Relaxed structures: Ag2B2SSe3

In Ag2B2SSe3, a fraction x of the B atoms was replaced by Ga. Every composition used one cell of 8 atoms with 2 of these sites, and the atoms and the lattice relaxed.

Ag2B2SSe3 (C2), relaxed in LDA (VASP):
{"group": "C2", "cell": {"a": 10.272, "b": 5.657, "c": 5.442, "beta": 118.85}, "sites": [["Ag", "4c", 0.1082, 0.0134, 0.8867], ["B", "4c", 0.1224, 0.4776, 0.3867], ["S", "2b", 0, 0.3089, 0.5], ["Se", "2a", 0, 0.6429, 0], ["Se", "4c", 0.2367, 0.7469, 0.6681]]}

Ag2B2SSe3 (C2), relaxed in TM (VASP):
{"group": "C2", "cell": {"a": 9.971, "b": 5.808, "c": 5.677, "beta": 120.54}, "sites": [["Ag", "4c", 0.1117, 0.0177, 0.9043], ["B", "4c", 0.1215, 0.4751, 0.3851], ["S", "2b", 0, 0.3086, 0.5], ["Se", "2a", 0, 0.6328, 0], ["Se", "4c", 0.228, 0.7503, 0.6501]]}

Ag2GaBSSe3 (P1), relaxed in PBEsol (our DFT code):
8
Lattice="5.7416 -2.8884 -0.1031 5.7566 2.9168 -0.1152 -2.6745 -0.017 4.9402" pbc="T T T"
Ag 9.697 -0.082 0.743
Se 2.067 1.122 1.412
Ga 6.194 -0.01 1.736
S 4.223 -1.051 2.429
B 2.675 -0.079 2.997
Se 1.203 -1.415 3.577
Ag -0.91 -0.042 3.956
Se 3.059 1.159 4.617

Ag2GaBSSe3 (P1), relaxed in LDA (VASP):
8
Lattice="5.7101 -2.8596 -0.0857 5.7244 2.8865 -0.0969 -2.6457 -0.016 4.8698" pbc="T T T"
Ag 9.649 -0.083 0.772
Se 2.062 1.111 1.384
Ga 6.168 -0.012 1.733
S 4.21 -1.04 2.41
B 2.667 -0.078 2.967
Se 1.202 -1.405 3.548
Ag -0.895 -0.05 3.891
Se 3.051 1.162 4.572

Ag2Ga2SSe3 (C2), relaxed in TM (VASP):
{"group": "C2", "cell": {"a": 11.944, "b": 6.048, "c": 5.814, "beta": 118.47}, "sites": [["Ag", "4c", 0.1069, 0.0206, 0.4401], ["Ga", "4c", 0.1281, 0.5033, 0.8862], ["S", "2b", 0, 0.6876, 0.5], ["Se", "2a", 0, 0.2658, 0], ["Se", "4c", 0.2304, 0.7855, 0.2108]]}
